Relaxed point defects in Y2Si3O3N4 (P-421m)

Each is one defect in a periodic cell, named by the atoms that it adds and removes. Nearby atoms may have rearranged, and its site needn't be the most stable one. Unless it was free, the lattice is the bulk crystal's, which may come from another functional.

Si in place of one N atom (N31O24Si25Y16, charge -1), loosely relaxed in r2SCAN:
96
Lattice="-7.592 -7.592 0 7.592 -7.592 0 0 -7.592 9.8049" pbc="T T T"
Si -4.874 -8.666 0.23
Si -2.678 -6.527 0.237
Si 4.869 -6.499 0.247
Si 2.719 -8.727 0.298
N -6.428 -8.558 0.798
N -1.235 -14.479 0.912
O 3.864 -7.666 0.922
O -3.972 -7.396 0.886
N -2.961 -4.994 0.882
N 3.249 -10.159 1.046
N -4.198 -10.037 0.985
N 1.304 -8.147 1.018
N -1.315 -7.148 1.012
N 4.252 -5.111 0.998
O 1.106 -12.129 1.336
O -1.028 -10.388 1.349
O 1.023 -4.772 1.364
O -1.049 -2.741 1.359
Y 2.983 -13.045 2.427
Y -1.366 -12.592 2.405
Y -6.169 -10.145 2.36
Y -1.147 -5.129 2.414
Y 1.18 -10.006 2.481
Y 5.035 -8.981 2.528
Y -2.623 -8.876 2.476
Y 2.584 -6.303 2.482
Si 0.8 -14.282 3.4
O 2.84 -8.552 3.545
O -2.813 -6.559 3.52
O -2.783 -14.13 3.557
O -4.736 -8.947 3.587
N -5.011 -12.054 3.923
N 5.085 -11.166 3.857
N -2.554 -10.773 3.891
N -0.6 -8.85 3.871
N 0.541 -6.292 3.874
N 2.396 -11.542 3.982
O -0.098 -11.405 4.014
O 0.114 -3.704 4.013
N -1.102 -16.516 4.231
Si 1.089 -12.46 4.639
Si -1.134 -10.266 4.634
Si 1.133 -4.905 4.644
Si 6.396 -10.494 4.7
Si -3.772 -11.393 4.936
Si -0.03 -7.58 4.889
Si 3.77 -11.354 4.986
Si -0.113 -15.366 5.056
Si 2.647 -16.407 5.188
Si -2.643 -14.053 5.192
Si 4.808 -14.092 5.162
Si 2.737 -8.657 5.181
O 3.715 -15.228 5.753
O -3.804 -15.104 5.795
N -3.14 -12.63 5.945
N 1.268 -8.197 5.878
N -1.33 -6.981 5.884
N 1.19 -16.028 5.973
N -1.262 -14.556 6.045
N 4.181 -12.724 5.952
N -4.348 -10.174 6.007
N 3.397 -10.008 5.977
O -1.057 -18.266 6.319
O -6.551 -12.447 6.277
O 0.964 -12.275 6.303
O -1.017 -10.334 6.264
Y -2.485 -16.482 7.33
Y 2.445 -13.877 7.312
Y -1.277 -12.611 7.348
Y -2.574 -8.884 7.341
Y 1.327 -17.81 7.389
Y -5.011 -13.883 7.395
Y 6.237 -12.713 7.368
Y 1.295 -10.054 7.362
O -4.694 -16.165 8.399
O -2.783 -14.211 8.42
O 4.689 -14.189 8.421
O 2.792 -16.225 8.471
N -2.503 -10.746 8.727
N -0.686 -8.792 8.707
N -2.49 -18.475 8.758
N -0.521 -16.513 8.769
N 0.552 -13.884 8.819
N -5.015 -11.954 8.783
N 2.497 -11.896 8.768
O -0.014 -19.065 8.899
N -6.831 -13.953 8.866
O 0.001 -11.327 8.936
Si -1.09 -17.916 9.518
Si 1.099 -12.454 9.527
Si -1.108 -10.21 9.523
Si 1.161 -20.065 9.554
Si -3.724 -11.338 9.736
Si 0.007 -15.219 9.795
Si 3.808 -11.379 9.776
Si 0.004 -7.615 9.761

Si in place of one N atom (N31O24Si25Y16, charge -3), relaxed in r2SCAN:
96
Lattice="-7.592 -7.592 0 7.592 -7.592 0 0 -7.592 9.8049" pbc="T T T"
Si 3.814 -11.378 0.038
Si -4.735 -8.753 0.083
Si 4.746 -6.438 0.109
N -1.208 -13.833 0.25
N -6.372 -8.922 0.239
Si 2.762 -8.719 0.312
Si -2.722 -6.481 0.274
O -4 -7.451 0.85
O 4.032 -7.735 0.899
N -4.057 -10.02 0.998
N 1.357 -8.073 1.012
N -1.33 -7.123 1.006
N 4.059 -5.163 1
N 3.227 -10.138 1.094
N -3.177 -5.056 1.06
O 1.179 -12.263 1.386
O -0.947 -10.42 1.354
O 0.952 -4.757 1.351
O -1.109 -2.868 1.412
Y -1.424 -12.658 2.284
Y -6.162 -10.082 2.254
Y -1.253 -5.073 2.449
Y 1.302 -10.145 2.488
Y -2.517 -8.876 2.468
Y 2.54 -6.307 2.457
Si 0.096 -15.088 2.628
Y 2.627 -13.66 2.6
Y 5.091 -9.035 2.687
O -2.913 -14.058 3.515
O -4.685 -8.676 3.513
O 2.853 -8.555 3.578
O -2.795 -6.627 3.576
N -5.041 -11.982 3.822
N 2.428 -11.685 3.912
N 5.155 -11.197 3.922
N -2.531 -10.755 3.867
N -0.443 -8.942 3.919
N 0.484 -6.24 3.912
O -0.115 -11.632 4.05
O 0.151 -3.552 4.076
Si -1.077 -10.354 4.63
Si 1.139 -4.842 4.624
Si 1.171 -12.528 4.805
N -1.47 -16.516 4.852
Si -0.185 -15.333 4.883
Si -3.807 -11.362 4.865
Si 3.77 -11.416 4.943
Si 6.393 -10.551 4.874
Si 0.021 -7.591 4.934
Si 2.628 -16.329 5.122
Si -2.645 -13.944 5.129
Si 4.844 -14.116 5.218
Si 2.799 -8.636 5.215
N -1.074 -14.103 5.722
N 1.149 -15.929 5.831
O 3.708 -15.223 5.787
O -3.655 -15.124 5.812
N -3.262 -12.591 5.927
N -4.414 -10.131 5.897
N 3.371 -10.06 5.934
N 1.361 -8.098 5.939
N -1.314 -7.068 5.944
N 4.205 -12.737 5.96
O -6.422 -12.436 6.254
O -1.092 -10.341 6.268
O 1.018 -12.028 6.407
O -0.974 -18.488 6.455
Y -2.379 -16.626 7.204
Y 2.359 -13.824 7.213
Y 1.338 -17.843 7.35
Y -1.303 -12.497 7.334
Y -4.889 -13.833 7.363
Y -2.676 -8.935 7.376
Y 1.396 -9.985 7.5
Y 6.236 -12.875 7.59
O -4.371 -16.2 8.297
O 4.382 -14.201 8.323
O -2.724 -14.057 8.449
O 2.762 -16.324 8.479
N -2.444 -18.575 8.796
N -0.507 -16.529 8.785
N 0.525 -13.844 8.802
N -5.017 -11.893 8.781
N 2.462 -11.8 8.786
N -2.538 -10.85 8.797
O 0.062 -19.094 8.925
N -6.55 -14.065 8.92
O -0.036 -11.262 8.925
N -1.036 -8.675 8.929
Si -1.042 -17.966 9.522
Si 1.06 -12.401 9.518
Si 1.227 -20.121 9.578
Si -1.186 -10.214 9.59
Si -7.579 -15.172 9.79
Si 0.016 -15.192 9.795
Si 3.8 -11.39 9.792

Si in place of one N atom (N31O24Si25Y16, charge +2, atomic moments summing to 0.5 μB), loosely relaxed in r2SCAN:
96
Lattice="-7.592 -7.592 0 7.592 -7.592 0 0 -7.592 9.8049" pbc="T T T"
Si 0.001 -7.601 0.018
Si -4.917 -8.685 0.32
Si 2.666 -8.693 0.268
Si -2.707 -6.503 0.269
Si 4.928 -6.537 0.318
O 3.776 -7.584 0.911
O -3.867 -7.542 0.933
N -3.148 -12.662 0.962
N -4.317 -10.108 1.006
N 3.22 -10.115 1.011
N -6.456 -8.293 1.033
N -1.295 -7.036 1.026
N -3.187 -5.056 1.019
N -1.221 -14.779 1.085
N 1.261 -8.187 1.052
O 1.057 -12.324 1.384
O -1.024 -10.374 1.369
O 1.037 -4.809 1.396
O -1.065 -2.815 1.372
Y 4.881 -9.022 2.41
Y -1.23 -5.089 2.418
Si 0.098 -14.999 2.454
Y 2.727 -13.65 2.493
Y -1.491 -12.512 2.488
Y -6.089 -10.29 2.464
Y 1.236 -10.123 2.47
Y -2.479 -8.85 2.497
Y 2.458 -6.373 2.528
O -2.902 -14.151 3.527
O -4.721 -8.629 3.521
O -2.749 -6.541 3.549
O 2.767 -8.627 3.561
N -0.415 -16.25 3.697
N -5.088 -11.973 3.914
N -2.523 -10.818 3.906
N 5.081 -10.662 3.942
N -0.505 -8.946 3.914
N 0.522 -6.294 3.913
N 2.512 -11.975 4.014
O 0.019 -3.71 3.984
O -0.037 -11.569 4.07
Si 6.568 -10.116 4.546
Si -1.074 -10.354 4.666
Si 1.059 -4.873 4.662
Si 1.104 -12.6 4.82
Si -3.812 -11.377 4.94
Si 0.01 -7.62 4.93
Si 0.129 -14.859 4.968
Si 3.838 -11.343 4.987
Si 2.717 -16.251 5.153
Si -2.721 -14.051 5.157
Si 4.938 -14.064 5.193
Si 2.707 -8.695 5.209
O -3.764 -15.191 5.803
O 3.786 -15.125 5.792
N 1.294 -15.715 5.892
N -1.271 -14.527 5.892
N -3.264 -12.657 5.947
N 4.488 -12.621 5.937
N -4.376 -10.078 5.923
N 1.3 -8.137 5.946
N -1.275 -7.08 5.942
N 3.238 -10.092 5.991
O -0.898 -17.715 6.164
O -6.653 -12.35 6.287
O -1.02 -10.425 6.293
O 1.017 -12.268 6.434
Y 1.257 -17.636 7.313
Y -2.461 -16.446 7.349
Y -2.529 -8.907 7.333
Y -5.073 -13.892 7.371
Y 2.51 -13.894 7.41
Y 6.34 -12.721 7.375
Y -1.321 -12.636 7.364
Y 1.293 -10.098 7.368
O 2.784 -16.167 8.446
O -2.809 -14.202 8.446
O -4.881 -16.133 8.505
O 4.912 -14.252 8.5
N -2.499 -18.386 8.746
N -0.597 -8.921 8.716
N -0.556 -16.455 8.791
N -7.04 -13.902 8.817
N 0.6 -13.922 8.825
N -5.064 -11.998 8.794
N 2.536 -11.971 8.811
N -2.529 -10.825 8.773
O 0.008 -18.978 8.916
O 0.002 -11.404 8.964
Si -1.094 -17.871 9.53
Si -1.118 -10.313 9.541
Si 1.107 -20.067 9.557
Si 1.12 -12.498 9.555
Si -0.014 -7.664 9.653
Si -3.756 -18.975 9.759
Si -3.797 -11.393 9.783

Si in place of one N atom (N31O24Si25Y16, charge +4, atomic moments summing to 0.6 μB), loosely relaxed in r2SCAN:
96
Lattice="-7.592 -7.592 0 7.592 -7.592 0 0 -7.592 9.8049" pbc="T T T"
Si 0.003 -7.594 0.005
Si -4.911 -8.669 0.349
Si 2.653 -8.693 0.258
Si -2.694 -6.498 0.256
Si 4.904 -6.541 0.327
N -3.148 -12.648 0.941
O -3.837 -7.551 0.936
O 3.764 -7.59 0.916
N -4.356 -10.114 0.999
N 3.194 -10.122 1.009
N 1.251 -8.193 1.048
N -1.284 -7.022 1.02
N -3.208 -5.063 1.023
N -1.231 -14.786 1.111
N -6.435 -8.162 1.121
O 1.029 -12.378 1.407
O -1.043 -10.353 1.374
O 1.055 -4.82 1.393
O -1.048 -2.804 1.393
Si -0.014 -15.197 2.354
Y -1.546 -12.409 2.45
Y 4.794 -9.112 2.394
Y -1.21 -5.106 2.416
Y 2.773 -13.632 2.453
Y -6.026 -10.362 2.485
Y 1.213 -10.089 2.45
Y -2.443 -8.795 2.513
Y 2.439 -6.387 2.527
O -2.845 -14.109 3.497
O -4.772 -8.551 3.51
O 2.766 -8.635 3.557
O -2.731 -6.539 3.554
N -0.436 -16.257 3.705
N -5.086 -11.982 3.916
N -2.53 -10.794 3.909
N 5.068 -10.696 3.945
N -0.486 -8.945 3.923
N 0.521 -6.293 3.919
N 2.536 -12.018 4.014
O 0.025 -3.71 3.99
O -0.056 -11.573 4.059
Si 6.543 -10.166 4.554
Si -1.079 -10.339 4.679
Si 1.06 -4.879 4.675
Si 1.113 -12.544 4.775
Si -3.819 -11.373 4.946
Si 0.026 -7.617 4.946
Si 0.104 -14.992 4.975
Si 3.844 -11.365 5.015
Si 2.737 -16.231 5.148
Si -2.724 -14.025 5.131
Si 4.959 -14.067 5.202
Si 2.719 -8.698 5.209
O -3.715 -15.209 5.774
O 3.812 -15.132 5.794
N -1.233 -14.441 5.812
N 1.326 -15.666 5.9
N -3.278 -12.656 5.949
N -4.394 -10.07 5.907
N 4.506 -12.629 5.957
N 3.222 -10.106 5.99
N 1.326 -8.12 5.955
N -1.26 -7.09 5.958
O -0.893 -17.675 6.158
O -6.653 -12.34 6.296
O -1.003 -10.434 6.301
O 1.006 -12.354 6.385
Y 1.274 -17.652 7.332
Y -2.511 -8.902 7.349
Y -2.465 -16.456 7.363
Y -5.071 -13.885 7.365
Y 2.526 -13.904 7.417
Y 6.351 -12.736 7.392
Y -1.318 -12.631 7.367
Y 1.298 -10.1 7.379
O 2.786 -16.172 8.44
O -2.803 -14.204 8.435
O -4.951 -16.111 8.545
O 4.931 -14.278 8.518
N -2.51 -18.359 8.746
N -0.558 -16.447 8.781
N -7.057 -13.882 8.808
N 0.62 -13.929 8.817
N -5.077 -11.991 8.8
N 2.531 -11.963 8.785
N -2.524 -10.812 8.793
N -0.551 -8.93 8.754
O 0.001 -18.968 8.943
O -0.002 -11.418 8.968
Si -1.102 -17.853 9.528
Si 1.126 -12.504 9.547
Si 1.098 -20.062 9.569
Si -1.106 -10.321 9.561
Si -0.006 -7.633 9.639
Si 3.819 -11.372 9.734
Si -3.803 -11.392 9.779

Si in place of one N atom (N31O24Si25Y16, charge -2, atomic moments summing to 0.6 μB), loosely relaxed in r2SCAN:
96
Lattice="-7.592 -7.592 0 7.592 -7.592 0 0 -7.592 9.8049" pbc="T T T"
Si -4.843 -8.688 0.166
Si -2.674 -6.506 0.244
Si 4.818 -6.492 0.177
Si 2.731 -8.736 0.298
N -1.204 -14.255 0.693
N -6.408 -8.529 0.7
O 3.946 -7.73 0.911
O -3.93 -7.452 0.864
N -4.198 -10.045 0.972
N 1.325 -8.126 1.012
N -1.302 -7.122 1.012
N 4.126 -5.154 0.961
N -3.041 -5.017 0.959
N 3.218 -10.162 1.074
O 1.168 -12.235 1.32
O -0.995 -10.4 1.336
O 0.993 -4.74 1.353
O -1.053 -2.668 1.391
Y -6.159 -10.081 2.33
Y -1.451 -12.581 2.356
Y 2.558 -6.31 2.443
Y -1.181 -5.107 2.424
Y 2.876 -13.399 2.489
Y 1.241 -10.124 2.467
Y -2.557 -8.889 2.459
Y 4.997 -9.026 2.634
Si 0.473 -14.392 3.271
O -2.851 -14.136 3.549
O -4.699 -8.836 3.55
O 2.832 -8.596 3.543
O -2.777 -6.611 3.545
N -5.019 -12.015 3.85
N 2.425 -11.723 3.93
N 5.114 -11.208 3.87
N -2.533 -10.778 3.87
N -0.543 -8.89 3.867
N 0.515 -6.262 3.875
O -0.068 -11.489 4.018
O 0.134 -3.616 4.026
N -1.36 -16.524 4.562
Si -1.09 -10.314 4.616
Si 1.144 -4.869 4.612
Si 1.118 -12.625 4.679
Si 6.376 -10.547 4.786
Si -3.782 -11.387 4.888
Si -0.009 -7.592 4.885
Si 3.764 -11.435 4.955
Si -0.18 -15.366 5.101
Si 2.644 -16.375 5.159
Si 4.843 -14.115 5.19
Si -2.649 -14.045 5.184
Si 2.743 -8.682 5.179
O 3.738 -15.248 5.758
O -3.769 -15.149 5.79
N 1.181 -16.014 5.945
N -3.197 -12.63 5.917
N -4.368 -10.167 5.947
N 3.353 -10.074 5.929
N 1.294 -8.178 5.877
N -1.304 -7.031 5.904
N 4.255 -12.735 5.968
N -1.261 -14.454 6.084
O -6.477 -12.438 6.242
O 0.886 -12.208 6.318
O -1.05 -10.34 6.254
O -1.004 -18.395 6.385
Y -2.433 -16.528 7.23
Y 2.388 -13.845 7.215
Y 1.289 -10.078 7.345
Y -2.617 -8.902 7.343
Y 1.35 -17.832 7.366
Y -4.957 -13.868 7.352
Y 6.264 -12.794 7.44
Y -1.31 -12.558 7.359
O -4.624 -16.183 8.349
O -2.784 -14.15 8.431
O 4.595 -14.227 8.363
O 2.781 -16.293 8.472
N 2.456 -11.832 8.734
N -0.736 -8.768 8.701
N -2.477 -18.523 8.77
N -0.538 -16.506 8.766
N -6.78 -13.95 8.763
N 0.53 -13.862 8.814
N -4.994 -11.942 8.764
N -2.522 -10.747 8.785
O 0.023 -19.059 8.91
O -0.024 -11.293 8.956
Si 1.196 -20.086 9.526
Si -1.08 -17.928 9.504
Si 1.082 -12.432 9.513
Si -1.129 -10.175 9.546
Si 3.777 -11.387 9.75
Si 0.014 -7.569 9.672
Si 0.015 -15.205 9.789
Si -3.749 -11.355 9.793

Si in place of one Y atom (N32O24Si25Y15, charge +1), loosely relaxed in r2SCAN:
96
Lattice="-7.592 -7.592 0 7.592 -7.592 0 0 -7.592 9.8049" pbc="T T T"
Si -3.761 -3.884 0.057
Si -4.88 -8.667 0.221
Si 0.1 -7.811 0.234
Si 4.82 -6.534 0.203
Si 2.722 -8.822 0.325
Si -2.578 -6.544 0.268
O -3.705 -7.643 0.845
N -4.432 -10.116 0.949
O 3.715 -7.619 0.905
N 6.256 -7.087 0.909
N 4.301 -5.089 0.904
N -6.272 -8.07 0.984
N -3.132 -5.133 1.023
N -1.171 -7.033 1.082
N 3.387 -10.181 1.211
O 0.891 -12.56 1.348
O -1.296 -10.459 1.318
N 1.285 -8.784 1.273
O 1.031 -4.687 1.433
O -0.945 -2.8 1.38
Y -1.347 -12.517 2.308
Y 2.471 -13.95 2.357
Y -6.266 -10.097 2.427
Y 5.301 -8.762 2.42
Y 2.531 -6.167 2.426
Si 2.197 -9.995 2.487
Y -2.543 -8.911 2.5
Y -1.264 -5.099 2.466
O -2.826 -14.156 3.451
O 2.782 -8.725 3.495
O -2.891 -6.554 3.474
O -4.813 -8.618 3.555
N 2.345 -11.402 3.669
N 0.631 -6.327 3.843
N -0.479 -16.393 3.906
N -5.117 -11.925 3.856
N -2.612 -10.825 3.855
N 5.081 -10.683 3.891
N 0.906 -13.873 3.973
N -0.819 -8.796 4.025
O -0.036 -3.792 4.023
O -0.234 -11.504 4.066
Si 1.094 -12.31 4.55
Si -1.206 -10.288 4.638
Si 6.523 -10.22 4.641
Si 1.078 -4.892 4.625
Si 0.109 -15.096 4.92
Si -3.859 -11.37 4.882
Si 3.774 -11.228 4.855
Si -0.055 -7.541 4.883
Si -2.71 -14.05 5.084
Si 4.825 -14.033 5.099
Si 2.697 -16.274 5.195
Si 2.651 -8.684 5.186
O -3.791 -15.179 5.695
O 3.861 -15.223 5.799
N -1.238 -14.457 5.806
N 4.102 -12.649 5.753
N -1.273 -6.734 5.819
N -3.317 -12.678 5.882
N -4.407 -10.12 5.938
N 1.229 -8.154 5.885
N 1.303 -15.723 6.004
N 3.234 -10.049 5.964
O 1.079 -12.244 6.205
O -0.99 -17.934 6.273
O -6.579 -12.366 6.262
O -1.123 -10.432 6.291
Y -1.448 -12.58 7.216
Y -5.129 -13.896 7.34
Y 2.507 -13.841 7.302
Y 6.277 -12.644 7.308
Y 1.282 -10.15 7.348
Y 1.283 -17.708 7.365
Y -2.511 -16.441 7.363
Y -2.556 -8.949 7.396
O -4.776 -16.118 8.393
O -2.685 -14.183 8.431
O 4.706 -14.237 8.373
O 2.834 -16.436 8.525
N -2.567 -18.397 8.684
N -7.091 -13.922 8.697
N 2.418 -11.875 8.729
N -2.56 -10.78 8.847
N -0.448 -9.022 8.781
O -0.048 -19.008 8.917
N -0.571 -16.471 8.862
N -5.087 -12.006 8.894
O -0.16 -11.726 8.967
N 1.131 -14.223 9.285
Si 1.033 -20.131 9.54
Si -1.17 -17.908 9.521
Si 1.156 -12.574 9.627
Si -1.066 -10.401 9.55
Si 3.747 -11.363 9.716
Si 0.006 -7.626 9.738

O in place of one N atom (N63O49Si48Y32, charge +1), loosely relaxed in r2SCAN:
192
Lattice="7.592 7.592 -9.8049 7.592 -7.592 -9.8049 -7.592 7.592 -9.8049" pbc="T T T"
N 7.039 6.355 -25.523
Si 6.501 4.918 -24.786
Si 3.808 3.808 -24.515
Si 7.591 7.56 -24.444
Si 4.895 8.722 -24.251
O 3.834 7.587 -23.619
N 3.224 5.074 -23.491
N 6.345 8.249 -23.526
N 4.362 10.126 -23.49
O 8.578 2.804 -23.153
O 6.61 4.83 -23.152
Y 6.314 2.497 -22.092
Y 8.895 5.077 -22.067
Y 5.062 6.28 -22.021
Y 2.508 8.887 -22.049
O 2.804 6.587 -20.972
O 4.792 8.584 -20.977
N 8.19 1.274 -20.633
N 2.518 3.212 -20.613
N 10.104 3.241 -20.65
N 5.066 4.368 -20.614
N 7.007 6.318 -20.624
N 2.526 10.809 -20.631
O 7.584 3.792 -20.514
Si 1.095 2.694 -19.868
Si 8.695 2.701 -19.889
Si 6.492 4.894 -19.876
Si 1.106 10.292 -19.879
Si 0.003 0.017 -19.601
Si 3.789 3.793 -19.601
Si 4.913 1.1 -19.35
Si 12.483 1.099 -19.358
Si 2.695 6.486 -19.337
Si 4.895 8.692 -19.341
O 3.829 -0.017 -18.718
O 11.389 0.006 -18.714
O 3.793 7.59 -18.712
N 8.869 -0.581 -18.595
N 1.291 -0.541 -18.581
N 6.337 0.603 -18.601
N 13.907 0.611 -18.591
N 4.348 2.503 -18.581
N 11.946 2.529 -18.625
N 3.209 5.064 -18.584
N 1.269 7 -18.595
N 6.316 8.173 -18.594
N 4.377 10.117 -18.598
O 8.595 2.803 -18.254
O 0.993 2.778 -18.222
O -1.018 4.786 -18.248
O 6.597 4.785 -18.242
O 1 10.396 -18.244
O -0.986 12.398 -18.236
Y 12.669 -1.283 -17.15
Y 2.595 1.309 -17.196
Y 6.323 2.509 -17.174
Y -1.402 2.585 -17.238
Y 1.278 5.1 -17.183
Y 8.886 5.095 -17.174
Y -1.283 10.103 -17.176
Y 1.308 12.674 -17.18
Y 5.113 -1.295 -17.142
Y 10.077 1.29 -17.145
Y 5.089 6.307 -17.138
Y 2.507 8.885 -17.14
O 2.791 -0.956 -16.073
O 10.406 -0.983 -16.073
O 4.802 1.005 -16.074
O 12.391 1.031 -16.082
O 2.793 6.59 -16.076
O 4.789 8.587 -16.076
N 7.022 -1.271 -15.72
N 8.171 1.281 -15.726
N 2.53 3.157 -15.715
N 10.114 3.223 -15.726
N -2.526 4.382 -15.728
N 5.065 4.374 -15.723
N -0.53 6.275 -15.724
N 7.006 6.324 -15.723
N 0.572 8.866 -15.724
N 2.52 10.809 -15.73
N -2.517 12.008 -15.724
O 0.641 1.256 -15.622
O -0.037 3.697 -15.607
O 7.592 3.803 -15.605
O 0.004 11.406 -15.61
Si 6.497 -2.692 -14.975
Si 8.693 2.703 -14.977
Si -1.096 4.871 -14.976
Si 6.488 4.902 -14.977
Si 1.096 10.29 -14.982
Si 1.122 2.714 -14.944
Si 7.604 0.004 -14.706
Si 3.806 3.785 -14.7
Si 0.01 7.581 -14.708
Si 3.792 11.387 -14.713
Si 2.71 -1.09 -14.439
Si 10.305 -1.094 -14.438
Si 4.913 1.102 -14.435
Si 2.694 6.488 -14.441
Si -2.689 8.692 -14.442
Si 4.897 8.691 -14.442
O 3.816 -0.002 -13.807
O -3.804 7.61 -13.808
O 3.808 7.576 -13.813
N 3.196 -2.523 -13.704
N 8.885 -0.566 -13.694
N 1.302 -0.538 -13.677
N 6.332 0.582 -13.689
N 4.388 2.52 -13.685
N -4.371 5.084 -13.692
N 3.185 5.05 -13.707
N 1.283 7.023 -13.683
N -1.276 8.143 -13.699
N 6.322 8.182 -13.694
N -3.185 10.127 -13.707
N 4.37 10.112 -13.697
O 8.595 -4.784 -13.342
O 6.603 -2.797 -13.341
O 1 2.765 -13.336
O 8.589 2.807 -13.343
O -0.983 4.769 -13.345
O 6.594 4.798 -13.342
Y 6.307 -5.083 -12.283
Y 8.886 -2.503 -12.279
Y 6.313 2.509 -12.27
Y 1.298 5.109 -12.251
Y 8.887 5.093 -12.275
Y 2.507 8.883 -12.258
Y 5.102 -1.283 -12.244
Y 2.536 1.286 -12.206
Y -1.309 2.527 -12.25
Y -2.505 6.31 -12.247
Y 5.1 6.307 -12.238
Y -5.096 8.889 -12.24
O 2.806 -0.988 -11.17
O 4.797 1.002 -11.166
O -4.794 6.607 -11.17
O 2.806 6.594 -11.17
O -2.79 8.598 -11.176
O 4.79 8.587 -11.182
N 8.166 -6.311 -10.823
N 5.069 -3.21 -10.834
N 7.011 -1.267 -10.821
N 0.584 1.278 -10.816
N 8.178 1.276 -10.817
N 2.526 3.223 -10.814
N -2.52 4.383 -10.82
N 5.076 4.385 -10.816
N -0.579 6.326 -10.824
N 7.017 6.329 -10.803
O 7.593 -3.79 -10.688
O 0.003 3.804 -10.702
O 7.598 3.804 -10.7
Si 6.485 -2.687 -10.083
Si 1.103 2.701 -10.071
Si -1.099 4.905 -10.074
Si 6.498 4.903 -10.067
Si 3.784 -3.777 -9.83
Si -0.001 0.002 -9.804
Si 7.593 0.004 -9.804
Si -3.796 3.798 -9.808
Si 3.804 3.803 -9.801
Si 0.012 7.597 -9.811
Si 2.697 -1.092 -9.534
Si 4.903 1.107 -9.531
Si -4.895 6.498 -9.537
Si 2.699 6.492 -9.535
O 3.795 0.011 -8.904
N 3.223 -2.515 -8.794
N 1.273 -0.58 -8.79
N 6.321 0.578 -8.784
N 4.388 2.531 -8.787
N -4.389 5.07 -8.794
N 3.228 5.077 -8.782
O 0.997 2.809 -8.436
O -0.995 4.801 -8.44
Y -1.288 2.502 -7.37
Y 1.297 5.087 -7.365
Y 5.085 -1.268 -7.328
Y 2.505 1.298 -7.337
O 2.805 -0.989 -6.269
O 4.803 0.988 -6.272
N 0.588 1.278 -5.918
N 2.532 3.224 -5.916
N -2.523 4.388 -5.913
O 0.002 3.797 -5.801
Si 1.108 2.701 -5.173
Si 3.787 -3.786 -4.9
Si 0 0.005 -4.905
Si 2.694 -1.089 -4.634
N 1.271 -0.577 -3.887
